Relaxed structures from a DFT study of an N vacancy near the interface of Si2N2O on Si(001)

They can include metastable forms and reference structures, such as a clean host or a free molecule. Learned potentials proposed many of the starting structures, and made any amorphous part.

A reaction's end (H10N49O25Si161, charge +1), relaxed in r2SCAN:
245
Lattice="11.5491 0 0 0 11.5491 0 -0.0578 0.2343 28.0609" pbc="T T T"
O 7.339 7.468 0.102
N 11.317 0.233 0.165
N 3.498 3.356 0.363
Si 9.481 3.904 0.733
Si 6.516 11.491 0.664
Si 5.869 7.654 0.848
Si 1.375 0.353 0.887
Si 5.102 3.72 0.919
Si 1.385 7.809 0.895
Si 9.691 0.101 0.99
Si 10.491 7.813 0.972
Si 2.078 4.038 1.167
Si 1.904 9.834 2.04
Si 5.811 1.821 2.093
Si 9.63 5.879 2.067
Si 5.957 9.655 2.093
Si 5.578 5.731 2.172
Si 9.76 9.672 2.241
Si 9.522 2.061 2.259
Si 1.674 2.093 2.417
Si 1.937 6.013 2.356
Si 7.647 5.827 3.428
Si 3.904 9.767 3.378
Si 3.814 1.923 3.482
Si 7.618 1.989 3.588
Si 11.485 5.788 3.583
Si 7.789 9.619 3.558
Si 0.096 9.756 3.608
Si 11.362 2.046 3.742
Si 3.834 5.94 3.69
Si 3.843 0.052 4.882
Si 3.847 3.889 4.863
Si 7.678 3.946 4.88
Si 7.692 7.707 4.904
Si -0.002 7.773 4.908
Si 3.882 7.904 4.914
Si 7.706 11.58 4.903
Si 11.521 0.079 5.007
Si 11.493 3.958 5.035
Si 5.76 3.944 6.244
Si 1.94 0.072 6.286
Si 5.772 0.06 6.252
Si 1.943 3.898 6.262
Si 9.556 3.941 6.317
Si 1.939 7.788 6.264
Si 5.786 7.805 6.297
Si 9.618 7.752 6.285
Si 9.589 11.595 6.325
Si 1.943 1.997 7.639
Si 5.784 2.011 7.6
Si 9.602 1.999 7.647
Si 1.963 5.828 7.603
Si 5.762 5.845 7.638
Si 1.919 9.7 7.646
Si 9.612 5.839 7.674
Si 5.783 9.725 7.66
Si 9.595 9.675 7.674
Si 0.002 1.997 8.979
Si 3.869 2.02 8.98
Si 7.685 2.004 9
Si 0.035 5.797 8.97
Si 3.846 5.817 9.009
Si 7.688 5.831 9.022
Si 0.002 9.688 9.008
Si 3.85 9.711 9.011
Si 7.682 9.719 9.048
Si 0.009 0.091 10.348
Si 0.036 7.719 10.308
Si 3.854 7.754 10.329
Si 3.864 0.123 10.353
Si 7.697 0.117 10.397
Si 0.025 3.891 10.381
Si 3.847 3.898 10.405
Si 7.7 3.893 10.401
Si 7.689 7.762 10.353
Si 9.661 7.744 11.639
Si 9.652 0.102 11.723
Si 1.94 0.155 11.707
Si 5.763 7.704 11.689
Si 1.942 7.753 11.688
Si 5.761 0.118 11.752
Si 1.922 3.888 11.802
Si 5.771 3.868 11.771
Si 9.652 3.879 11.754
Si 1.943 9.739 12.947
Si 9.599 5.854 13.028
Si 5.772 9.659 12.95
Si 9.704 9.671 12.971
Si 5.768 5.794 13.1
Si 1.94 5.859 13.101
Si 1.922 1.983 13.248
Si 5.768 1.999 13.234
Si 9.707 1.968 13.181
Si 7.732 9.541 14.199
Si 3.847 9.647 14.273
Si 0.083 9.861 14.338
Si 7.705 5.766 14.437
Si 11.503 5.994 14.364
Si 7.777 1.923 14.514
Si 3.866 5.762 14.495
Si 0.022 2.023 14.708
Si 3.831 1.97 14.676
Si 7.785 11.363 15.598
Si 7.633 7.73 15.704
Si 3.812 7.771 15.681
Si -0.003 7.987 15.659
Si -0.022 4.19 15.82
Si 3.982 11.395 15.806
Si 7.827 3.881 15.867
Si 3.789 3.964 16.088
Si 0.076 11.522 16.065
Si 9.573 8.214 16.901
Si 5.97 10.641 16.875
Si 1.884 7.819 17.037
Si 5.682 8.138 17.025
Si 5.898 3.638 17.172
Si 9.472 11.117 17.208
Si 9.711 4.412 17.303
Si 1.748 4.666 17.297
Si 2.189 11.019 17.282
N 1.989 9.36 17.948
N 1.681 6.297 18.024
O 9.358 0.993 18.077
N 9.113 9.581 18.052
N 6.095 2.14 18.189
H 10.022 3.345 18.282
Si 9.74 6.566 18.448
O 5.317 7.227 18.389
O 1.278 3.603 18.52
N 6.28 4.643 18.599
Si 6.171 0.452 18.701
H 0.775 1.096 18.787
N 8.232 7.148 19.076
H 0.199 1.264 19.312
Si 3.249 0.241 19.39
Si 5.478 5.938 19.375
Si 8.827 1.479 19.521
Si 6.575 3.201 19.46
Si 8.279 8.845 19.461
N 10.984 7.003 19.646
Si 1.607 9.423 19.616
N 4.843 11.239 19.602
N 3.085 1.988 19.733
Si 1.49 2.559 19.686
Si 1.09 6.566 19.67
N 7.499 0.463 19.88
N 4.06 5.083 19.91
H 7.881 6.667 19.9
O 6.791 9.384 19.907
O 0.02 9.6 19.929
N 8.157 3.014 20.005
N 2.077 7.916 20.318
N 2.331 10.754 20.436
O 10.124 1.294 20.499
Si 3.984 3.336 20.51
O 5.535 2.932 20.706
Si 10.803 8.376 20.7
Si 5.494 10.016 20.73
N 1.329 5.354 20.804
O 6.198 6.44 20.805
N 9.195 8.789 20.931
N 0.648 2.671 21.139
Si 3.017 5.459 21.198
N 4.7 8.594 21.397
Si 7.466 0.314 21.597
Si 10.684 2.198 21.749
Si 8.258 3.274 21.727
N 3.003 3.826 21.789
Si 3.051 8.13 21.767
O 9.848 3.595 21.919
Si 1.292 4.048 21.923
N 6.005 11.112 21.985
H 7.391 4.373 22.129
Si 5.88 7.444 22.08
Si 2.346 10.857 22.144
O 11.488 8.2 22.164
N 8.705 10.98 22.339
N 7.974 1.749 22.509
N 3.071 6.573 22.476
Si 8.662 9.291 22.478
O 3.575 0.225 22.561
N 7.146 8.464 22.722
O 1.023 11.511 22.767
N 2.525 9.325 22.858
Si 5.068 0.333 23.169
N 10.677 1.466 23.3
N 5.135 2.043 23.347
Si 9.072 0.705 23.45
H 6.03 2.499 23.466
N 0.818 4.372 23.539
N 5.371 6.393 23.453
H 6.771 8.763 23.625
Si 11.081 8.094 23.737
O 7.933 6.043 23.841
Si 0.779 1.102 23.901
N 9.709 9.135 23.911
N 2.166 2.147 23.958
Si 3.769 5.985 23.984
N 10.514 6.526 23.971
Si 3.864 2.612 24.289
N 3.493 4.318 24.39
Si 11.312 5.175 24.544
Si 2.199 9.398 24.544
Si 6.514 5.962 24.6
Si 1.901 3.687 24.699
Si 9.18 5.941 24.822
N 0.898 8.249 24.791
N 5.31 11.377 24.774
H 1.819 10.743 24.859
N 8.46 11.548 24.924
N 9.876 4.37 25.049
H 5.176 10.421 25.075
O 6.543 4.462 25.214
Si 9.176 10.027 25.289
N 3.19 6.78 25.403
O 0.561 0.706 25.458
O 3.485 9.293 25.602
O 6.411 7.11 25.758
Si 1.503 7.048 25.891
N 4.108 2.101 25.96
N 0.606 5.639 25.994
Si 5.384 0.975 26.053
N 6.836 1.952 26.13
O 8.053 9.179 26.111
O 8.875 6.668 26.242
N 9.771 1.729 26.308
O 10.394 10.491 26.27
Si 8.229 0.98 26.383
N 1.627 3.308 26.351
Si 10.96 0.475 26.546
Si 9.751 3.423 26.463
Si 6.861 3.62 26.596
Si 7.67 7.695 26.606
Si 3.566 7.992 26.599
Si 2.934 2.47 27.152
Si 0.774 4.461 27.309
N 8.353 3.865 27.373
N 2.011 7.781 27.366
O 5.436 11.645 27.432
O 5.765 4.248 27.563
H 10.026 8.182 27.62
N 10.778 3.95 27.718
O 4.732 8.092 27.678
O 2.386 1.046 27.771
N 8.124 0.293 28.011

A reaction's end (H10N49O25Si161, charge +1), relaxed in r2SCAN:
245
Lattice="11.5491 0 0 0 11.5491 0 -0.0578 0.2343 28.0609" pbc="T T T"
O 7.355 7.474 0.107
N 11.324 0.236 0.167
N 3.503 3.361 0.365
Si 9.489 3.903 0.728
Si 6.524 11.488 0.659
Si 1.383 0.356 0.885
Si 5.109 3.719 0.916
Si 5.885 7.653 0.852
Si 1.39 7.809 0.899
Si 9.699 0.1 0.988
Si 10.498 7.812 0.974
Si 2.082 4.041 1.163
Si 1.911 9.835 2.039
Si 5.815 1.818 2.088
Si 9.637 5.876 2.065
Si 5.965 9.655 2.094
Si 5.589 5.728 2.171
Si 9.767 9.671 2.241
Si 9.528 2.06 2.256
Si 1.68 2.095 2.414
Si 1.942 6.012 2.356
Si 7.655 5.822 3.427
Si 3.91 9.763 3.376
Si 3.82 1.919 3.477
Si 7.623 1.984 3.582
Si 11.49 5.784 3.582
Si 7.796 9.616 3.557
Si 0.103 9.754 3.607
Si 11.368 2.042 3.739
Si 3.841 5.935 3.687
Si 3.848 0.048 4.879
Si 3.852 3.883 4.858
Si 7.683 3.939 4.876
Si 7.698 7.702 4.901
Si 0.003 7.768 4.905
Si 3.887 7.9 4.911
Si 7.712 11.576 4.9
Si 11.527 0.075 5.005
Si 11.498 3.953 5.032
Si 5.776 0.054 6.249
Si 5.764 3.936 6.238
Si 1.945 0.066 6.284
Si 1.948 3.891 6.257
Si 9.56 3.932 6.311
Si 9.623 7.745 6.281
Si 1.944 7.781 6.261
Si 5.791 7.799 6.293
Si 9.594 11.589 6.321
Si 1.947 1.991 7.636
Si 5.788 2.004 7.595
Si 9.606 1.992 7.643
Si 1.966 5.821 7.599
Si 5.764 5.837 7.63
Si 1.923 9.692 7.643
Si 9.616 5.831 7.666
Si 5.788 9.717 7.657
Si 9.6 9.668 7.67
Si 0.006 1.99 8.975
Si 3.874 2.013 8.976
Si 7.689 1.995 8.994
Si 0.037 5.787 8.964
Si 3.85 5.808 9.002
Si 7.69 5.819 9.011
Si 0.005 9.679 9.004
Si 3.855 9.702 9.008
Si 7.687 9.709 9.043
Si 3.869 0.114 10.347
Si 0.036 7.708 10.303
Si 3.858 7.742 10.322
Si 7.693 7.746 10.341
Si 0.011 11.631 10.343
Si 7.701 0.109 10.391
Si 0.026 3.883 10.378
Si 3.85 3.89 10.4
Si 7.702 3.884 10.394
Si 9.659 7.72 11.632
Si 1.943 0.147 11.698
Si 5.766 0.111 11.747
Si 9.65 3.87 11.749
Si 1.944 7.736 11.679
Si 5.77 7.686 11.678
Si 9.654 11.643 11.718
Si 1.925 3.881 11.794
Si 5.775 3.86 11.766
Si 5.785 9.642 12.931
Si 1.943 9.726 12.93
Si 9.605 5.838 13.034
Si 9.685 9.652 12.951
Si 1.945 5.847 13.101
Si 5.779 5.782 13.098
Si 1.923 1.975 13.236
Si 5.772 1.992 13.23
Si 9.701 1.962 13.177
Si 7.728 9.532 14.203
Si 3.856 9.616 14.242
Si 0.066 9.822 14.302
Si 7.712 5.754 14.444
Si 11.512 5.962 14.371
Si 7.776 1.922 14.521
Si 3.877 5.745 14.487
Si 0.022 2.03 14.691
Si 3.83 1.974 14.665
Si -0.002 7.963 15.649
Si 7.756 11.358 15.602
Si 7.638 7.722 15.708
Si 3.823 7.755 15.674
Si 3.993 11.379 15.757
Si 7.843 3.876 15.885
Si 0.011 4.175 15.853
Si -0.017 11.507 15.995
Si 3.804 3.961 16.092
Si 9.58 8.205 16.901
Si 5.947 10.635 16.895
Si 1.89 7.787 17.024
Si 5.687 8.134 17.029
Si 2.07 10.861 16.998
Si 5.909 3.64 17.183
Si 9.435 11.117 17.219
Si 9.736 4.401 17.322
Si 1.785 4.655 17.345
N 1.981 9.364 17.913
N 1.707 6.308 18.027
O 9.34 0.991 18.076
N 9.12 9.573 18.051
H 2.587 0.244 18.225
N 6.1 2.145 18.204
H 10.047 3.337 18.304
O 5.328 7.24 18.399
Si 9.767 6.563 18.456
O 1.397 3.672 18.602
N 6.276 4.651 18.605
Si 6.197 0.467 18.715
H 0.704 1.256 18.947
N 8.257 7.141 19.084
Si 5.481 5.948 19.389
Si 8.848 1.487 19.534
Si 6.577 3.215 19.479
Si 8.305 8.836 19.469
Si 1.386 2.387 19.581
N 11.014 7.025 19.637
Si 1.626 9.448 19.599
N 4.886 11.236 19.637
Si 3.363 0.345 19.684
Si 1.12 6.579 19.678
N 3.101 2.025 19.8
N 7.512 0.47 19.89
N 4.059 5.121 19.929
H 7.902 6.656 19.904
O 6.817 9.382 19.907
O 0.045 9.618 19.921
N 8.16 3.021 20.013
N 2.112 7.952 20.307
N 2.337 10.774 20.448
O 10.095 1.287 20.543
Si 3.973 3.379 20.53
O 5.531 2.969 20.718
Si 10.833 8.392 20.698
N 1.338 5.406 20.843
O 6.222 6.449 20.81
Si 5.546 10 20.765
N 9.223 8.795 20.934
N 0.666 2.681 21.122
Si 3.022 5.486 21.23
N 4.728 8.598 21.413
Si 7.49 0.327 21.61
Si 10.716 2.21 21.736
Si 8.276 3.277 21.738
N 3.024 3.868 21.826
Si 3.075 8.15 21.775
O 9.86 3.601 21.927
Si 1.307 4.043 21.892
N 6.033 11.115 22.005
H 7.406 4.375 22.14
Si 5.902 7.439 22.093
O -0.031 8.223 22.164
Si 2.342 10.862 22.168
N 8.726 10.987 22.346
O 3.596 0.246 22.49
N 7.976 1.758 22.529
N 3.088 6.608 22.498
Si 8.688 9.3 22.481
N 7.166 8.475 22.718
O 1.03 11.509 22.799
N 2.555 9.342 22.875
Si 5.074 0.345 23.165
N 10.692 1.483 23.304
N 5.145 2.05 23.352
Si 9.093 0.719 23.453
H 6.045 2.503 23.452
N 0.833 4.369 23.528
N 5.389 6.393 23.461
H 6.782 8.796 23.61
Si 11.102 8.099 23.736
O 7.948 6.056 23.848
Si 0.784 1.125 23.91
N 9.729 9.137 23.913
N 2.188 2.149 23.965
Si 3.783 5.995 23.995
N 10.533 6.531 23.963
Si 3.879 2.627 24.296
N 3.509 4.33 24.413
Si 11.328 5.173 24.527
Si 6.532 5.96 24.608
Si 2.214 9.406 24.561
Si 1.912 3.695 24.692
Si 9.2 5.951 24.823
N 0.915 8.255 24.795
N 5.282 11.381 24.77
H 1.836 10.752 24.878
N 8.472 11.55 24.924
N 9.889 4.377 25.046
H 5.149 10.424 25.07
O 6.56 4.457 25.211
Si 9.19 10.03 25.289
N 3.205 6.787 25.415
O 0.574 0.716 25.465
O 3.498 9.297 25.62
O 6.427 7.101 25.772
Si 1.515 7.049 25.892
N 4.121 2.111 25.968
N 0.617 5.641 25.985
Si 5.387 0.976 26.053
N 6.843 1.947 26.132
O 8.066 9.181 26.11
O 8.897 6.677 26.245
N 9.778 1.732 26.31
N 1.634 3.311 26.347
O 10.407 10.495 26.272
Si 8.239 0.979 26.382
Si 10.969 0.48 26.547
Si 9.76 3.428 26.456
Si 6.869 3.616 26.595
Si 7.687 7.697 26.609
Si 3.575 7.993 26.612
Si 2.94 2.475 27.151
Si 0.782 4.465 27.301
N 8.362 3.866 27.37
N 2.018 7.781 27.373
O 5.446 11.635 27.426
O 5.774 4.246 27.562
H 10.035 8.187 27.622
N 10.787 3.954 27.714
O 4.741 8.091 27.69
O 2.394 1.05 27.772
N 8.132 0.29 28.01

A reaction's end (H10N49O25Si161, charge +1), relaxed in HSE06:
245
Lattice="11.5491 0 0 0 11.5491 0 -0.0578 0.2343 28.0609" pbc="T T T"
O 7.334 7.473 0.104
N 11.325 0.223 0.17
N 3.511 3.34 0.383
Si 6.532 11.498 0.676
Si 9.501 3.894 0.752
Si 1.381 0.343 0.895
Si 5.11 3.705 0.948
Si 5.869 7.65 0.852
Si 1.39 7.795 0.906
Si 9.704 0.096 0.993
Si 10.498 7.802 1.001
Si 2.093 4.023 1.181
Si 5.823 1.812 2.122
Si 9.64 5.867 2.091
Si 5.964 9.653 2.099
Si 1.906 9.823 2.051
Si 5.586 5.727 2.187
Si 9.536 2.05 2.274
Si 9.768 9.67 2.256
Si 1.685 2.08 2.429
Si 1.945 6.002 2.368
Si 7.654 5.819 3.444
Si 3.909 9.762 3.386
Si 3.823 1.912 3.497
Si 7.634 1.982 3.607
Si 11.495 5.779 3.599
Si 7.795 9.613 3.568
Si 0.103 9.748 3.622
Si 3.841 5.934 3.704
Si 11.374 2.038 3.758
Si 3.85 0.042 4.896
Si 3.855 3.88 4.873
Si 7.688 3.94 4.896
Si 7.7 7.701 4.915
Si 0.006 7.764 4.919
Si 3.888 7.901 4.925
Si 7.715 11.571 4.916
Si 11.531 0.07 5.021
Si 11.504 3.949 5.05
Si 1.948 0.064 6.3
Si 5.78 0.052 6.264
Si 1.954 3.889 6.274
Si 5.767 3.935 6.256
Si 9.566 3.934 6.331
Si 9.626 7.744 6.296
Si 1.946 7.781 6.275
Si 5.793 7.798 6.307
Si 9.598 11.586 6.337
Si 5.792 2.003 7.611
Si 1.971 5.821 7.613
Si 5.769 5.837 7.648
Si 1.951 1.989 7.651
Si 9.61 1.99 7.659
Si 9.62 5.833 7.686
Si 1.926 9.691 7.658
Si 5.791 9.717 7.671
Si 9.603 9.666 7.686
Si 0.01 1.989 8.989
Si 3.877 2.012 8.992
Si 7.692 1.996 9.011
Si 0.043 5.789 8.98
Si 3.854 5.81 9.02
Si 7.694 5.823 9.032
Si 0.009 9.68 9.019
Si 3.857 9.704 9.021
Si 7.689 9.711 9.058
Si 0.044 7.71 10.318
Si 3.86 7.747 10.337
Si 3.871 0.115 10.363
Si 7.704 0.109 10.408
Si 0.033 3.883 10.391
Si 3.853 3.89 10.415
Si 7.707 3.885 10.411
Si 7.697 7.755 10.362
Si 0.016 11.632 10.358
Si 9.668 7.735 11.647
Si 1.946 0.147 11.716
Si 1.949 7.745 11.697
Si 5.769 7.699 11.696
Si 9.659 11.643 11.732
Si 5.768 0.112 11.761
Si 1.929 3.879 11.811
Si 5.777 3.861 11.78
Si 9.66 3.871 11.763
Si 9.606 5.846 13.036
Si 1.95 9.73 12.955
Si 5.777 9.652 12.959
Si 9.712 9.661 12.979
Si 5.773 5.79 13.104
Si 1.946 5.851 13.11
Si 5.772 1.991 13.242
Si 9.715 1.959 13.19
Si 1.928 1.973 13.256
Si 7.739 9.535 14.204
Si 3.852 9.638 14.281
Si 0.09 9.852 14.346
Si 7.709 5.763 14.44
Si 11.51 5.987 14.372
Si 7.783 1.917 14.52
Si 3.873 5.755 14.5
Si 0.029 2.012 14.717
Si 3.837 1.959 14.684
Si 7.789 11.355 15.604
Si 7.639 7.727 15.708
Si 3.815 7.764 15.69
Si 0.002 7.98 15.668
Si -0.017 4.182 15.827
Si 3.986 11.383 15.815
Si 7.827 3.879 15.868
Si 3.796 3.957 16.089
Si 0.082 11.51 16.073
Si 9.575 8.214 16.908
Si 5.976 10.628 16.882
Si 1.888 7.809 17.049
Si 5.691 8.127 17.028
Si 5.904 3.624 17.182
Si 9.475 11.111 17.212
Si 9.71 4.416 17.298
Si 1.755 4.659 17.303
Si 2.195 11.001 17.295
N 1.687 6.287 18.031
N 1.996 9.347 17.961
O 9.362 0.979 18.087
N 9.122 9.578 18.055
N 6.102 2.128 18.195
H 10.001 3.348 18.279
O 5.333 7.204 18.384
O 1.295 3.591 18.524
Si 9.748 6.567 18.452
N 6.285 4.624 18.607
Si 6.177 0.442 18.711
H 0.803 1.097 18.804
N 8.242 7.15 19.08
H 0.23 1.257 19.333
Si 3.256 0.229 19.403
Si 5.487 5.923 19.379
Si 8.833 1.466 19.529
Si 6.584 3.184 19.467
Si 8.291 8.845 19.464
N 10.993 6.992 19.65
Si 1.621 9.409 19.63
N 4.852 11.229 19.609
N 3.095 1.978 19.745
Si 1.509 2.567 19.704
Si 1.098 6.555 19.676
N 7.501 0.458 19.889
N 4.071 5.066 19.915
H 7.88 6.671 19.897
O 6.803 9.386 19.913
O 0.039 9.585 19.947
N 8.167 3.002 20.008
N 2.089 7.899 20.326
O 10.133 1.287 20.502
Si 3.998 3.327 20.515
N 2.351 10.735 20.452
O 5.545 2.922 20.713
Si 10.813 8.362 20.706
Si 5.508 10.013 20.74
N 1.342 5.34 20.808
O 6.199 6.432 20.807
N 9.209 8.79 20.932
N 0.655 2.668 21.149
Si 3.026 5.449 21.198
N 4.712 8.59 21.405
Si 7.474 0.307 21.605
Si 8.27 3.259 21.727
Si 10.69 2.187 21.752
N 3.011 3.818 21.79
Si 3.066 8.121 21.771
O 9.855 3.582 21.921
Si 1.303 4.04 21.937
N 6.013 11.109 21.996
H 7.404 4.359 22.131
Si 5.886 7.435 22.083
O 11.482 8.171 22.173
Si 2.36 10.84 22.16
N 8.708 10.971 22.349
N 7.989 1.738 22.512
N 3.095 6.562 22.473
Si 8.671 9.282 22.479
O 3.588 0.198 22.596
N 7.156 8.451 22.719
O 1.043 11.51 22.774
N 2.527 9.305 22.867
Si 5.082 0.323 23.189
N 10.688 1.452 23.3
N 5.14 2.032 23.363
Si 9.084 0.696 23.453
H 6.032 2.494 23.465
N 5.383 6.388 23.463
N 0.824 4.369 23.55
H 6.784 8.748 23.621
Si 11.081 8.079 23.746
Si 0.789 1.099 23.905
O 7.942 6.028 23.857
N 9.715 9.129 23.913
N 2.17 2.152 23.967
Si 3.779 5.979 23.987
N 10.516 6.517 24
Si 3.866 2.604 24.299
N 3.5 4.314 24.395
Si 11.319 5.165 24.56
Si 6.525 5.968 24.616
Si 2.195 9.377 24.551
Si 1.909 3.691 24.713
Si 9.183 5.929 24.845
N 0.898 8.229 24.798
N 5.329 11.375 24.794
H 1.794 10.719 24.858
N 8.478 11.55 24.932
N 9.886 4.364 25.072
H 5.157 10.429 25.105
O 6.553 4.481 25.257
Si 9.19 10.027 25.291
N 3.195 6.782 25.402
O 0.569 0.699 25.459
O 3.476 9.289 25.616
O 6.423 7.133 25.753
Si 1.511 7.035 25.895
N 4.116 2.099 25.969
N 0.63 5.616 25.999
Si 5.402 0.984 26.062
N 6.855 1.956 26.138
O 8.079 9.177 26.12
N 9.786 1.724 26.318
O 8.87 6.659 26.258
O 10.406 10.488 26.27
Si 8.244 0.979 26.393
N 1.644 3.299 26.363
Si 10.97 0.469 26.55
Si 9.766 3.416 26.483
Si 6.88 3.618 26.621
Si 7.678 7.7 26.613
Si 3.563 7.987 26.607
Si 2.946 2.461 27.166
Si 0.791 4.446 27.32
N 8.373 3.854 27.397
N 2.012 7.765 27.373
O 5.452 11.666 27.448
O 5.79 4.223 27.603
N 10.795 3.943 27.734
O 4.725 8.076 27.689
H 10.026 8.162 27.651
O 2.392 1.042 27.785
N 8.136 0.296 28.02

A reaction's end (H10N49O25Si161, charge +1), relaxed in HSE06:
245
Lattice="11.5491 0 0 0 11.5491 0 -0.0578 0.2343 28.0609" pbc="T T T"
O 7.344 7.478 0.108
N 11.326 0.227 0.172
N 3.51 3.346 0.385
Si 9.502 3.895 0.746
Si 6.534 11.495 0.671
Si 1.382 0.348 0.894
Si 5.111 3.706 0.944
Si 5.879 7.649 0.858
Si 1.39 7.796 0.911
Si 9.704 0.097 0.993
Si 10.499 7.804 1.003
Si 2.09 4.029 1.177
Si 5.822 1.81 2.116
Si 9.641 5.865 2.089
Si 5.966 9.654 2.1
Si 1.906 9.826 2.051
Si 5.59 5.725 2.187
Si 9.536 2.051 2.271
Si 9.769 9.671 2.256
Si 1.685 2.084 2.427
Si 1.944 6.002 2.369
Si 7.656 5.815 3.443
Si 3.91 9.759 3.384
Si 3.822 1.908 3.492
Si 7.633 1.979 3.602
Si 11.495 5.776 3.598
Si 7.796 9.612 3.568
Si 0.104 9.747 3.621
Si 3.843 5.931 3.701
Si 11.374 2.035 3.755
Si 3.855 3.876 4.869
Si 7.688 3.935 4.893
Si 7.7 7.698 4.912
Si 0.005 7.761 4.917
Si 3.887 7.897 4.922
Si 3.849 11.588 4.894
Si 7.715 11.569 4.914
Si 11.531 0.068 5.02
Si 11.503 3.945 5.047
Si 1.947 0.059 6.298
Si 1.953 3.884 6.271
Si 5.766 3.929 6.25
Si 9.565 3.927 6.326
Si 9.625 7.74 6.293
Si 1.945 7.776 6.272
Si 5.792 7.793 6.303
Si 5.779 11.596 6.261
Si 9.597 11.582 6.335
Si 1.95 1.984 7.649
Si 5.79 1.997 7.607
Si 1.969 5.815 7.609
Si 5.765 5.83 7.64
Si 9.609 1.985 7.655
Si 9.618 5.826 7.679
Si 1.924 9.686 7.656
Si 5.79 9.711 7.668
Si 9.602 9.661 7.682
Si 0.008 1.983 8.987
Si 3.876 2.006 8.988
Si 7.69 1.988 9.005
Si 0.039 5.781 8.975
Si 3.852 5.801 9.013
Si 7.691 5.812 9.021
Si 0.007 9.672 9.016
Si 3.856 9.696 9.018
Si 7.689 9.702 9.054
Si 0.038 7.701 10.313
Si 3.859 7.737 10.332
Si 7.695 7.74 10.35
Si 3.871 0.108 10.358
Si 7.702 0.102 10.402
Si 0.027 3.877 10.389
Si 3.851 3.884 10.411
Si 7.703 3.878 10.404
Si 0.012 11.625 10.354
Si 9.66 7.713 11.64
Si 1.944 0.14 11.708
Si 1.946 7.73 11.689
Si 5.771 7.682 11.685
Si 9.655 11.636 11.729
Si 5.767 0.105 11.757
Si 1.926 3.874 11.805
Si 5.775 3.854 11.776
Si 9.652 3.863 11.759
Si 5.784 9.637 12.94
Si 1.945 9.719 12.938
Si 9.606 5.831 13.043
Si 9.686 9.643 12.959
Si 1.946 5.841 13.11
Si 5.779 5.779 13.103
Si 1.923 1.967 13.246
Si 5.771 1.985 13.239
Si 9.702 1.954 13.186
Si 7.728 9.527 14.21
Si 3.856 9.608 14.252
Si 0.067 9.815 14.309
Si 7.709 5.752 14.448
Si 11.513 5.957 14.38
Si 7.775 1.918 14.528
Si 3.878 5.74 14.494
Si 0.023 2.021 14.701
Si 3.829 1.965 14.674
Si 7.755 11.351 15.609
Si 3.82 7.75 15.685
Si 7.638 7.72 15.714
Si -0.002 7.959 15.659
Si 3.993 11.368 15.768
Si 7.837 3.875 15.887
Si 0.009 4.168 15.861
Si -0.018 11.494 16.002
Si 3.804 3.955 16.095
Si 9.577 8.205 16.91
Si 5.948 10.623 16.904
Si 1.887 7.777 17.038
Si 5.69 8.122 17.034
Si 2.071 10.846 17.015
Si 5.908 3.626 17.194
Si 9.435 11.111 17.224
Si 9.728 4.405 17.318
Si 1.785 4.647 17.353
N 1.981 9.351 17.927
N 1.706 6.298 18.036
O 9.34 0.976 18.089
N 9.123 9.569 18.055
H 2.57 0.233 18.243
N 6.1 2.133 18.212
H 10.017 3.338 18.3
O 5.337 7.217 18.395
Si 9.768 6.564 18.462
O 1.407 3.657 18.605
N 6.273 4.632 18.614
Si 6.197 0.457 18.726
H 0.718 1.246 18.961
N 8.261 7.143 19.089
Si 5.482 5.933 19.394
Si 8.846 1.475 19.544
Si 6.576 3.198 19.488
Si 8.311 8.836 19.473
Si 1.396 2.381 19.594
N 11.017 7.014 19.643
Si 1.632 9.433 19.614
N 4.889 11.227 19.648
Si 3.367 0.333 19.706
Si 1.122 6.568 19.687
N 3.106 2.013 19.813
N 7.508 0.464 19.901
N 4.062 5.105 19.936
H 7.894 6.66 19.902
O 6.824 9.384 19.912
O 0.054 9.602 19.938
N 8.162 3.009 20.017
N 2.116 7.936 20.318
O 10.096 1.28 20.548
Si 3.977 3.371 20.538
N 2.347 10.755 20.465
O 5.532 2.958 20.726
Si 10.836 8.377 20.706
O 6.218 6.441 20.813
Si 5.556 9.996 20.777
N 1.345 5.394 20.851
N 9.229 8.794 20.937
N 0.669 2.676 21.13
Si 3.025 5.477 21.234
N 4.733 8.594 21.421
Si 7.493 0.32 21.62
Si 10.718 2.2 21.741
Si 8.281 3.261 21.739
N 3.028 3.862 21.834
Si 3.082 8.143 21.78
O 9.863 3.587 21.929
Si 1.312 4.032 21.905
N 6.037 11.11 22.018
H 7.415 4.361 22.144
Si 5.902 7.429 22.097
O -0.041 8.199 22.174
Si 2.35 10.847 22.185
N 8.726 10.978 22.356
O 3.605 0.228 22.506
N 7.984 1.746 22.534
N 3.106 6.599 22.498
Si 8.69 9.291 22.484
N 7.167 8.467 22.714
O 1.046 11.508 22.812
N 2.555 9.326 22.886
Si 5.079 0.338 23.183
N 10.698 1.47 23.305
N 5.145 2.041 23.37
Si 9.101 0.71 23.457
H 6.041 2.499 23.453
N 0.832 4.363 23.538
N 5.394 6.389 23.472
H 6.775 8.803 23.593
Si 11.096 8.086 23.745
Si 0.789 1.123 23.916
O 7.951 6.044 23.864
N 9.728 9.131 23.917
N 2.188 2.153 23.977
Si 3.788 5.99 24
N 10.53 6.522 23.99
Si 3.875 2.622 24.309
N 3.509 4.328 24.42
Si 11.329 5.163 24.542
Si 6.536 5.969 24.624
Si 2.204 9.386 24.572
Si 1.914 3.699 24.707
Si 9.198 5.941 24.844
N 0.91 8.236 24.802
N 5.287 11.38 24.788
H 1.806 10.728 24.883
N 8.483 11.552 24.932
N 9.892 4.373 25.068
H 5.118 10.433 25.098
O 6.564 4.478 25.254
Si 9.197 10.031 25.293
N 3.205 6.79 25.415
O 0.576 0.711 25.469
O 3.483 9.295 25.636
O 6.431 7.126 25.767
Si 1.517 7.036 25.897
N 4.124 2.111 25.979
N 0.635 5.619 25.99
Si 5.398 0.985 26.061
N 6.855 1.952 26.139
O 8.084 9.181 26.122
N 9.787 1.73 26.32
O 8.887 6.671 26.259
O 10.413 10.493 26.273
Si 8.247 0.98 26.392
N 1.644 3.302 26.36
Si 9.768 3.423 26.476
Si 10.973 0.476 26.552
Si 6.881 3.615 26.618
Si 7.688 7.704 26.616
Si 3.567 7.987 26.621
Si 2.945 2.468 27.166
Si 0.792 4.451 27.312
N 8.375 3.857 27.393
N 2.011 7.765 27.38
O 5.457 11.656 27.44
O 5.792 4.222 27.601
N 10.796 3.95 27.73
O 4.729 8.075 27.702
H 10.033 8.166 27.652
O 2.395 1.047 27.787
N 8.139 0.295 28.02
